Relaxed structures: amorphous As24Ge16Te60

A learned potential made each cell by melting and quenching, and set its density. DFT then relaxed only the atoms.

A cell of the glass (As20Ge13Te49), relaxed in r2SCAN-D3:
82
Lattice="14.0189 0 0 0 14.0189 0 0 0 14.0189" pbc="T T T"
As 7.173 6.191 0.001
Te 6.459 11.921 0.191
Te 10.383 10.297 0.342
As 11.564 3.651 0.384
Ge 13.596 0.66 0.485
Te 2.364 6.935 0.811
Te 13.374 12.126 1.004
Te 3.056 10.176 1.127
Te 9.842 0.169 1.276
Te 1.245 4.401 1.363
Ge 8.439 9.013 1.458
Te 9.948 6.913 1.802
As 1.768 12.3 2.032
Te 5.941 6.15 2.297
Te 6.088 13.614 2.305
Te 12.88 2.335 2.372
Te 8.678 3.328 2.912
Te 13.497 8.203 2.967
As 9.856 12.571 3.333
As 3.815 9.041 3.388
As 8.288 5.858 3.558
Te 7.317 9.787 3.699
As 1.032 11.447 4.217
As 7.501 12.363 4.165
Te 4.976 2.65 4.311
Ge 1.702 7.93 4.342
As 10.451 0.634 4.62
Te 1.722 5.191 4.592
Te 0.262 13.964 4.603
Te 11.926 9.626 4.772
Te 3.599 11.153 4.932
Ge 7.441 2.822 5.144
Te 11.429 4.172 5.216
Ge 9.922 8.124 5.731
As 12.119 13.338 5.986
As 13.195 5.824 6.304
Te 8.484 0.728 6.357
As 3.565 2.425 6.508
Te 7.308 5.019 6.57
As 2.718 4.824 7.007
Te 1.559 8.514 6.986
Te 9.575 10.368 7.225
Ge 9.863 4.742 7.265
Te 4.173 7.646 7.283
Te 2.69 13.049 7.403
As 0.527 2.104 7.482
Te 11.172 6.926 7.954
Te 5.888 9.779 8.05
Te 12.272 0.978 8.082
As 0.396 4.527 8.073
Te 5.481 2.16 8.279
Te 12.152 10.693 8.302
Te 1.427 11.336 9.124
Te 9.537 2.984 9.22
Ge 3.828 0.432 9.285
Te 7.255 12.577 9.577
Ge 1.722 1.639 9.659
Te 6.294 5.932 10.161
Te 0.137 7.137 10.226
Ge 12.47 4.996 10.264
Ge 5.996 8.624 10.395
Te 0.338 13.622 10.771
Te 2.32 3.929 10.865
Ge 8.718 4.647 11.042
Te 11.657 10.696 11.05
Te 9.41 13.27 11.076
Te 4.624 13.148 11.339
Te 3.566 8.939 11.392
Te 8.009 9.384 11.831
As 13.885 3.496 11.852
Te 10.652 6.047 12.056
Te 13.774 9.102 12.062
As 3.01 6.533 12.299
Te 5.198 2.927 12.478
Ge 5.261 5.536 12.609
As 2.151 12.965 12.576
Te 11.749 1.533 12.774
Te 7.963 2.955 12.925
As 13.436 5.124 13.608
Ge 8.965 12.415 13.587
Te 2.036 1.232 13.832
As 6.579 8.57 13.898

A cell of the glass (As20Ge13Te49), relaxed in r2SCAN-D3:
82
Lattice="14.0189 0 0 0 14.0189 0 0 0 14.0189" pbc="T T T"
As 1.503 6.801 0.069
Ge 5.694 3.874 0.196
Te 4.112 1.807 0.456
Ge 6.458 0.613 0.585
Ge 5.755 7.665 0.682
Te 0.248 12.972 0.65
As 12.549 8.986 0.972
As 8.663 10.375 0.962
Te 3.1 8.57 1.056
Te 11.644 4.955 1.238
Te 1.828 4.694 1.58
Te 9.262 12.895 1.734
Te 5.839 5.435 2.267
Ge 10.476 9.238 2.309
Te 6.813 9.443 2.553
Te 4.17 12.042 2.584
Ge 1.913 13.308 2.595
As 12.611 12.576 2.703
As 7.162 0.039 2.917
Ge 13.665 5.368 2.896
As 2.09 1.636 3.334
Te 9.969 6.843 3.34
Te 12.103 1.071 3.413
Te 8.099 2.473 3.365
Te 13.974 7.792 3.966
Te 10.862 10.554 4.545
Te 0.508 12.204 4.532
Te 4.434 7.856 4.552
Te 2.824 5.612 4.714
As 0.22 1.213 4.917
As 4.018 1.243 4.867
Te 13.745 3.954 5.081
Te 3.951 12.618 5.368
Te 10.051 8.224 5.878
Ge 7.793 2.941 5.989
Te 8.708 13.176 6.048
As 5.862 4.537 6.288
Te 2.614 9.116 6.311
Te 10.009 4.299 6.472
As 13.636 6.916 6.525
Te 2.817 2.245 6.997
As 2.057 6.652 7.03
As 7.13 11.244 6.951
As 7.148 0.889 7.226
Te 11.676 1.59 7.354
Te 6.696 6.74 7.407
Te 13.695 9.235 7.872
Te 9.067 9.919 8.198
Te 4.871 3.406 8.449
Te 12.203 13.144 8.53
As 4.323 13.579 8.561
As 10.17 5.59 8.789
Te 0.352 4.447 9.03
As 6.413 12.224 9.137
Te 2.161 12.236 9.235
Te 8.279 1.458 9.522
Te 5.113 10.016 9.526
Ge 12.5 2.707 9.572
As 7.839 5.729 9.588
Ge 10.107 13.589 10.036
Te 2.697 7.777 10.447
Ge 0.181 8.506 10.41
Te 4.45 0.939 10.802
Te 10.526 3.928 10.8
As 8.657 7.806 10.841
Te 9.189 11.306 10.769
As 13.395 0.974 11.108
As 1.819 3.649 11.109
Te 12.594 6.61 11.326
Te 0.047 10.842 11.611
Te 6.422 8.934 11.675
Ge 2.354 13.509 11.684
Te 5.176 5.229 12.058
Ge 2.616 5.8 12.136
Te 11.095 0.528 12.287
Te 0.045 2.883 12.852
Te 11.669 10.462 12.939
Te 6.519 12.445 13.122
Te 3.867 11.761 13.27
Te 8.892 6.963 13.389
Te 7.926 2.606 13.649
Ge 11.559 7.131 13.707

A cell of the glass (As18Ge13Te47), relaxed in r2SCAN-D3:
78
Lattice="13.7949 0 0 0 13.7949 0 0 0 13.7949" pbc="T T T"
As 4.522 4.701 0.133
Te 11.888 5.507 0.073
Te 8.304 5.855 0.24
Te 4.765 8.228 0.42
Te 5.963 13.226 0.498
As 1.463 9.216 0.777
Ge 3.098 2.861 0.873
Te 12.578 9.09 0.929
Ge 6.853 9.634 0.984
Te 9.088 8.254 1.313
Te 9.947 12.422 1.932
As 1.023 3.651 1.966
Te 1.864 6.157 2.008
As 4.437 1.534 2.463
Te 8.262 1.995 2.522
Ge 8.88 4.562 2.482
Te 0.455 0.281 2.703
Ge 10.925 1.191 2.782
Te 11.48 4.777 2.759
Ge 11.991 10.87 2.767
Te 2.318 10.727 2.893
Te 6.31 10.913 3.257
Te 5.1 3.678 3.819
As 0.17 11.841 4.034
Ge 2.618 1.021 4.08
Te 7.696 5.625 4.561
As 1.781 6.63 4.588
Te 13.271 7.94 4.581
Te 5.617 8.699 4.732
Ge 2.982 8.792 4.719
Te 10.492 9.875 4.727
As 9.118 12.121 4.652
Ge 7.156 2.391 5.121
Te 10.683 0.314 5.357
Te 6.177 13.547 5.438
Te 2.052 3.066 5.597
Te 3.458 13.026 5.765
Te 9.952 6.417 5.957
Te 11.419 4.086 6.117
Te 13.743 1.313 6.385
Ge 13.614 8.894 6.995
Te 2.359 9.468 7.162
Te 12.183 11.062 7.334
Te 5.114 6.054 8.139
As 9.075 1.703 8.241
Ge 7.675 4.887 8.228
Te 0.775 5.501 8.281
As 12.611 7.211 8.492
Te 5.322 2.002 8.843
As 9.353 8.533 8.843
Te 7.137 9.977 8.767
Te 10.891 3.499 8.859
Te 13.643 0.891 9.114
Te 9.786 13.277 9.4
Te 0.048 11.906 9.454
As 7.572 2.826 9.844
Te 3.626 12.299 9.811
Ge 6 7.831 9.85
As 5.922 13.602 10.112
Te 8.33 6.493 10.331
As 2.517 3.426 10.52
As 0.409 4.665 10.826
Te 12.957 8.56 10.758
Te 10.378 9.782 10.885
As 3.947 5.247 11.573
Ge 4.217 8.509 11.613
Te 1.908 6.925 11.694
As 9.416 0.066 11.963
As 4.06 10.979 12.077
Ge 5.293 0.945 12.25
Te 10.384 2.56 12.286
Te 2.583 1.489 12.406
Te 6.411 3.278 12.797
Te 1.49 11.107 12.769
Te 7.3 11.262 12.76
Te 11.338 12.368 12.96
Te 12.857 1.552 13.07
As 0.123 3.993 13.474

A cell of the glass (As20Ge13Te49), relaxed in r2SCAN-D3:
82
Lattice="14.0189 0 0 0 14.0189 0 0 0 14.0189" pbc="T T T"
Te 6.136 1.045 0.152
Te 10.342 7.029 0.515
Te 0.31 6.296 0.736
Te 2.962 3.185 0.752
As 7.819 6.591 1.122
Te 10.039 3.221 1.336
Te 7.631 12.823 1.294
As 0.52 3.845 1.691
As 6.961 8.89 1.724
Te 4.514 5.116 1.907
Te 9.141 10.278 1.914
Te 0.237 13.553 2.106
As 13.53 9.614 2.404
Te 3.816 10.741 2.571
As 0.999 7.665 2.875
Ge 1.272 11.285 2.976
Te 3.267 0.772 3.251
Te 10.578 7.323 3.263
Te 11.882 4.878 3.663
Ge 7.417 13.923 3.697
Te 5.679 1.784 4.151
As 6.996 8.562 4.183
As 11.295 12.261 4.402
Te 9.486 1.347 4.474
As 4.602 8.055 4.514
As 13.779 6.456 4.638
Ge 13.334 13.738 4.607
Te 1.742 4.804 4.696
Te 12.554 9.975 4.829
Te 6.397 6.089 4.961
Ge 4.513 11.543 5.016
Te 0.083 2.212 5.238
Te 7.102 11.831 5.247
Te 1.057 11.866 5.59
As 3.186 13.539 5.581
Te 4.25 9.5 6.711
Ge 8.574 5.978 6.826
Te 10.625 12.238 6.927
Te 9.94 8.322 7.01
As 9.123 1.484 7.124
Te 1.157 8.182 7.318
Ge 12.768 1.953 7.541
Te 10.643 3.597 7.545
Te 3.175 4.594 7.504
Te 6.916 2.766 7.799
As 5.632 0.454 8.111
Te 13.141 6.414 8.132
As 3.238 1.147 8.369
Te 12.725 13.389 8.373
Te 2.923 12.585 8.927
Te 7.192 10.896 8.984
Ge 1.09 4.958 9.06
Te 7.269 6.482 9.173
Ge 8.745 8.615 9.297
Te 12.699 10.484 9.579
Te 0.165 2.586 9.671
As 1.418 9.265 9.765
Te 4.461 4.184 10.002
Te 9.048 12.671 10.049
Ge 8.876 4.092 10.216
Te 3.592 7.628 10.541
As 5.884 0.655 10.609
As 3.643 1.799 10.746
As 13.953 7.716 10.97
Ge 4.486 12.674 11.004
As 1.766 5.917 11.245
Te 5.696 10.351 11.24
Te 10.89 5.52 11.467
Te 9.925 1.631 11.717
Te 9.797 8.875 11.714
Ge 13.347 11.2 11.974
Te 0.659 13.447 12.207
Te 6.827 4.213 12.318
As 9.137 11.378 12.414
As 6.805 6.806 12.905
Ge 11.295 3.486 13.038
Te 0.822 9.328 12.982
Te 13.876 3.174 13.169
Te 3.072 12.749 13.228
Te 11.414 12.257 13.347
Ge 8.223 2.417 13.649
Te 4.304 6.894 13.747

A cell of the glass (As20Ge13Te50), relaxed in r2SCAN-D3:
83
Lattice="14.0833 0 0 0 14.0833 0 0 0 14.0833" pbc="T T T"
As 10.101 0.345 0.061
Ge 7.679 0.717 0.126
Te 4.085 7.9 0.067
Te 12.742 5.863 0.25
Te 3.052 0.806 0.507
Ge 4.752 3.018 0.611
As 0.314 3.877 0.76
Ge 7.428 9.103 0.94
Te 9.81 10.282 0.955
Te 7.927 6.538 1.15
Te 6.687 12.601 1.136
Te 0.146 8.923 1.375
As 0.983 11.488 1.422
Te 7.124 2.729 1.64
Te 3.617 4.75 2.134
Ge 4.421 13.263 2.139
Ge 12.869 1.086 2.194
Te 3.255 11 2.642
Te 10.541 14.056 2.595
As 2.052 1.698 2.89
Te 13.004 3.537 3.026
Te 6.644 9.538 3.438
As 0.512 13.906 3.452
Te 10.426 7.759 3.772
As 8.254 11.583 3.837
Te 4.23 0.88 4.117
Te 12.136 11.072 4.158
Te 5.126 4.189 4.426
As 8.363 6.384 4.568
Te 9.224 3.933 4.925
As 6.401 12.634 5.161
Te 4.81 6.774 5.385
Te 7.755 0.804 5.46
Te 13.991 1.176 5.652
Te 13.685 9.444 5.779
Ge 11.912 7.563 5.884
Te 9.876 11.192 5.946
Te 13.166 5.317 6.131
Te 2.28 6.31 6.428
As 3.268 2.174 6.774
Ge 10.931 4.175 6.813
Te 2.387 12.283 6.803
Te 7.824 7.232 7.007
As 13.947 12.917 6.972
Te 6.945 11.102 7.207
Te 11.153 1.783 7.747
Te 5.396 3.382 7.845
As 6.864 1.198 7.852
As 3.71 0.049 8.054
Te 10.343 7.886 8.118
As 1.39 2.89 8.25
Te 4.053 8.853 8.513
Ge 10.491 5.344 8.918
Ge 8.882 2.142 8.996
Te 2.27 5.246 9.057
Te 11.268 11.829 9.176
Te 13.648 13.49 9.519
As 6.393 12.155 9.656
As 8.373 4.452 9.826
Te 0.451 9.59 9.859
Te 2.304 1.154 10.04
Te 5.113 6.878 10.172
Te 12.603 4.603 10.272
Te 4.157 10.894 10.311
Te 8.207 10.315 10.369
Te 8.963 0.239 10.782
Ge 12.351 10.384 11.052
As 1.186 7.604 11.338
As 6.986 8.173 11.512
Te 11.015 8.276 11.823
Ge 13.045 6.653 11.857
As 6.849 1.336 11.959
Te 1.806 4.018 11.995
Te 4.945 13.671 11.99
Te 4.553 3.799 12.185
Te 9.205 4.411 12.275
Ge 7.081 5.866 12.836
Te 1.773 11.466 12.953
Te 12.541 12.038 13.104
As 5.759 9.623 13.163
As 9.882 12.107 13.151
Ge 1.742 8.89 13.393
Te 13.462 1.593 13.756

A cell of the glass (As20Ge13Te49), relaxed in r2SCAN-D3:
82
Lattice="14.0189 0 0 0 14.0189 0 0 0 14.0189" pbc="T T T"
As 4.096 6.721 0.044
As 6.713 0.011 0.357
Ge 4.637 1.43 0.427
Ge 0.768 0.13 0.635
Te 13.702 2.485 0.651
As 0.269 6.331 0.807
Te 10.528 8.284 0.996
Ge 13.182 8.526 0.995
Te 4.479 10.987 1.214
As 2.299 7.678 1.478
Te 6.628 9.238 1.534
Ge 4.67 5.219 1.931
Te 9.818 10.718 2.202
Te 3.584 2.874 2.333
Te 7.232 5.287 2.377
Ge 12.32 11.573 2.569
Te 1.725 13.607 2.978
Te 11.637 5.972 3.097
Te 13.825 9.589 3.243
Te 9.249 14.004 3.289
As 7.8 2.459 3.351
Te 3.277 6.58 3.68
As 6.953 12.857 3.939
Ge 13.463 13.146 4.165
Te 12.373 1.363 4.714
Te 5.962 1.095 4.906
Te 13.367 4.724 5.103
Ge 7.517 5.713 5.136
Te 9.243 3.584 5.213
Te 10.789 7.518 5.223
Te 7.223 9.242 5.707
Ge 10.172 0.272 5.843
Te 5.223 4.407 5.959
As 13.312 7.163 6.031
Ge 7.895 11.787 6.012
As 1.605 10.338 6.066
Te 3.964 11.648 6.12
Te 10.512 11.613 6.121
Te 2.138 1.474 6.27
Te 13.887 12.199 6.589
Ge 5.078 9.516 7.099
As 7.964 1.527 7.18
As 3.508 7.583 7.218
As 3.908 0.823 8.049
As 0.298 2.167 7.994
Te 8.633 6.747 8.077
Te 7.007 13.092 8.181
Te 6.22 3.375 8.308
Te 1.828 9.259 8.446
Te 13.15 6.639 8.585
Te 11.654 4.267 8.68
Te 1.766 4.161 8.904
Te 2.445 12.988 9.315
Te 9.708 1.642 9.363
As 9.789 13.003 9.377
Te 4.231 6.473 9.473
Te 6.05 10.056 9.52
Ge 6.629 7.49 9.665
Te 9.549 9.855 9.847
Te 12.301 10.048 9.78
As 3.27 2.305 9.948
As 9.565 5.249 10.021
As 1.133 1.052 10.122
Te 12.476 12.798 10.229
Te 11.012 6.806 11.647
As 7.416 2.218 11.654
Ge 8.81 12.917 11.711
As 6.523 13.897 11.861
Te 13.023 3.068 11.989
Te 7.172 6.966 12.146
Te 0.765 6.888 12.308
Te 4.716 10.545 12.408
As 9.239 10.563 12.381
Te 2.861 5.009 12.483
Ge 7.043 9.466 12.949
Te 5.457 3.439 13.023
Te 2.863 13.947 13.138
Te 10.949 4.555 13.171
Te 0.485 9.949 13.207
Te 10.251 0.361 13.37
As 8.275 1.948 13.983
Te 12.941 12.234 13.982
